Relaxed point defects in La4Pt6O19 (I23)

Each is one defect in a periodic cell, named by the atoms that it adds and removes. Nearby atoms may have rearranged, and its site needn't be the most stable one. Unless it was free, the lattice is the bulk crystal's, which may come from another functional.

One O vacancy (La8O37Pt12, net moment 0.1 μB), relaxed in r2SCAN:
57
Lattice="0 0 -9.0643 0 9.0643 0 9.0643 0 0" pbc="T T T"
O 6.112 2.586 -8.77
O 2.952 6.479 -8.77
Pt 0 4.532 -7.631
O 4.532 4.532 -7.618
O 1.951 4.229 -7.472
O 7.113 4.836 -7.472
La 1.681 1.681 -7.383
La 7.383 7.383 -7.383
O 4.229 1.592 -7.113
O 4.836 7.472 -7.113
O 8.77 2.952 -6.479
O 0.295 6.112 -6.479
O 6.479 0.295 -6.112
O 2.586 8.77 -6.112
O 0 0 -6.003
Pt 4.532 0 -5.962
La 5.984 3.08 -5.984
La 3.08 5.984 -5.984
O 1.592 1.951 -4.836
O 7.472 7.113 -4.836
Pt 1.433 0 -4.532
Pt 7.631 0 -4.532
O 4.532 1.446 -4.532
Pt 0 3.103 -4.532
O 1.446 4.532 -4.532
O 4.532 4.532 -4.532
O 7.618 4.532 -4.532
Pt 0 5.962 -4.532
O 4.532 7.618 -4.532
O 7.472 1.951 -4.229
O 1.592 7.113 -4.229
O 0 0 -3.061
Pt 4.532 0 -3.103
La 3.08 3.08 -3.08
La 5.984 5.984 -3.08
O 2.586 0.295 -2.952
O 6.479 8.77 -2.952
O 0.295 2.952 -2.586
O 8.77 6.112 -2.586
O 4.836 1.592 -1.951
O 4.229 7.472 -1.951
La 7.383 1.681 -1.681
La 1.681 7.383 -1.681
O 7.113 4.229 -1.592
O 1.951 4.836 -1.592
Pt 0 4.532 -1.433
O 4.532 4.532 -1.446
O 2.952 2.586 -0.295
O 6.112 6.479 -0.295
O 3.061 0 0
O 6.003 0 0
Pt 4.532 1.433 0
O 0 3.061 0
Pt 3.103 4.532 0
Pt 5.962 4.532 0
O 0 6.003 0
Pt 4.532 7.631 0
